Relaxed crystal structures

NaLaSe4 (P4/nbm), relaxed in r2SCAN+rVV10:
{"group": "P4/nbm", "origin": 2, "cell": {"a": 6.342, "c": 7.639}, "sites": [["Na", "2a", 0.25, 0.25, 0], ["La", "2b", 0.25, 0.25, 0.5], ["Se", "8m", 0.1166, 0.8834, 0.2551]]}

NaBiSe2 (R-3m), relaxed in r2SCAN+rVV10:
{"group": "R-3m", "cell": {"a": 4.176, "c": 20.958}, "sites": [["Na", "3a", 0, 0, 0], ["Bi", "3b", 0, 0, 0.5], ["Se", "6c", 0, 0, 0.2475]]}

La4O4Se3 (Amm2), relaxed in r2SCAN+rVV10:
{"group": "Amm2", "cell": {"a": 8.53, "b": 4.096, "c": 13.161}, "sites": [["La", "4c", 0.2367, 0, 0.093], ["La", "2a", 0, 0, 0.4073], ["La", "2b", 0.5, 0, 0.4254], ["O", "2a", 0, 0, -0.0058], ["O", "2b", 0.5, 0, 0.0236], ["O", "4c", 0.2438, 0, 0.4974], ["Se", "2a", 0, 0, 0.718], ["Se", "4c", 0.3538, 0, 0.7655]]}

LaOSe (Cmce), relaxed in r2SCAN+rVV10:
{"group": "Cmce", "cell": {"a": 13.538, "b": 6.066, "c": 6.061}, "sites": [["La", "8d", 0.3337, 0, 0], ["O", "8e", 0.25, 0.2565, 0.25], ["Se", "8f", 0, 0.139, 0.1394]]}

La4O5Se2 (C2/m), relaxed in r2SCAN+rVV10:
{"group": "C2/m", "cell": {"a": 6.992, "b": 4.01, "c": 15.082, "beta": 92.74}, "sites": [["La", "4i", 0.6745, 0, 0.0949], ["La", "4i", 0.3663, 0, 0.2975], ["O", "2a", 0, 0, 0], ["O", "4i", 0.3467, 0, 0.1361], ["O", "4i", 0.6886, 0, 0.2549], ["Se", "4i", 0.0641, 0, 0.4308]]}

La4O4Se3 (C2/m), relaxed in r2SCAN+rVV10:
{"group": "C2/m", "cell": {"a": 13.195, "b": 4.097, "c": 8.474, "beta": 86.73}, "sites": [["La", "4i", 0.6545, 0, 0.3936], ["La", "4i", 0.6682, 0, 0.8726], ["O", "4i", 0.7335, 0, 0.1309], ["O", "4i", 0.7562, 0, 0.6196], ["Se", "2a", 0, 0, 0], ["Se", "4i", -0.0283, 0, 0.3177]]}

La4O4Se3 (Amm2), no spin, relaxed in r2SCAN+rVV10:
{"group": "Amm2", "cell": {"a": 8.526, "b": 4.096, "c": 13.163}, "sites": [["La", "2a", 0, 0, 0], ["La", "2b", 0.5, 0, 0.0178], ["La", "4c", 0.2369, 0, 0.6856], ["O", "2a", 0, 0, 0.5869], ["O", "2b", 0.5, 0, 0.616], ["O", "4c", 0.2439, 0, 0.09], ["Se", "2a", 0, 0, 0.3111], ["Se", "4c", 0.3534, 0, 0.358]]}

La4O4Se3 (Imm2), no spin, relaxed in r2SCAN+rVV10:
{"group": "Imm2", "cell": {"a": 8.535, "b": 4.105, "c": 13.208}, "sites": [["La", "4c", 0.2427, 0, 0.091], ["La", "2a", 0, 0, 0.4142], ["La", "2b", 0, 0.5, 0.9147], ["O", "2a", 0, 0, 0.005], ["O", "2b", 0, 0.5, 0.5085], ["O", "4c", 0.2471, 0, 0.4953], ["Se", "2b", 0, 0.5, 0.2227], ["Se", "4c", 0.1472, 0, 0.7597]]}

La4O4Se3 (Cm), no spin, relaxed in r2SCAN+rVV10:
{"group": "Cm", "cell": {"a": 8.181, "b": 8.52, "c": 6.946, "beta": 107.24}, "sites": [["La", "4b", 0.0455, 0.2484, 0.182], ["La", "2a", 0.2098, 0, 0.8326], ["La", "2a", 0.7035, 0, 0.8257], ["O", "2a", -0.0008, 0, 0.0171], ["O", "2a", 0.5061, 0, 0.0112], ["O", "4b", 0.2475, 0.2497, -0.008], ["Se", "2a", 0.3602, 0, 0.4469], ["Se", "4b", 0.3814, 0.3513, 0.5224]]}

La4O4Se3 (P-1), relaxed in r2SCAN+rVV10:
{"group": "P-1", "cell": {"a": 5.897, "b": 5.904, "c": 6.951, "alpha": 78.85, "beta": 77.47, "gamma": 92.14}, "sites": [["La", "2i", 0.0487, 0.2934, 0.3214], ["La", "2i", 0.5436, 0.7919, 0.3253], ["O", "2i", 0.7494, 1.0001, 0.5133], ["O", "2i", 0.2461, 0.495, 0.5074], ["Se", "1a", 0, 0, 0], ["Se", "2i", 0.3289, 0.6956, 0.9554]]}

LaSe2 (P21/c), relaxed in r2SCAN+rVV10:
{"group": "P2_1/c", "cell": {"a": 8.584, "b": 4.263, "c": 8.514, "beta": 90.14}, "sites": [["La", "4e", 0.2765, 0.721, 0.1273], ["Se", "4e", 0.6344, 0.7417, 0.1254], ["Se", "4e", 0.0022, 0.1762, 0.116]]}

LaOSe (P21/c), relaxed in r2SCAN+rVV10:
{"group": "P2_1/c", "cell": {"a": 7.145, "b": 4.255, "c": 8.557, "beta": 88.9}, "sites": [["La", "4e", 0.3389, 0.7366, 0.1275], ["O", "4e", 0.4999, 0.2434, 0.1254], ["Se", "4e", -0.0007, 0.1766, 0.1161]]}

LaOSe (I41/acd), relaxed in r2SCAN+rVV10:
{"group": "I4_1/acd", "origin": 2, "cell": {"a": 6.065, "c": 27.061}, "sites": [["La", "16d", 0, 0.25, 0.4581], ["O", "16e", 0.2435, 0, 0.25], ["Se", "16f", 0.139, 0.389, 0.125]]}
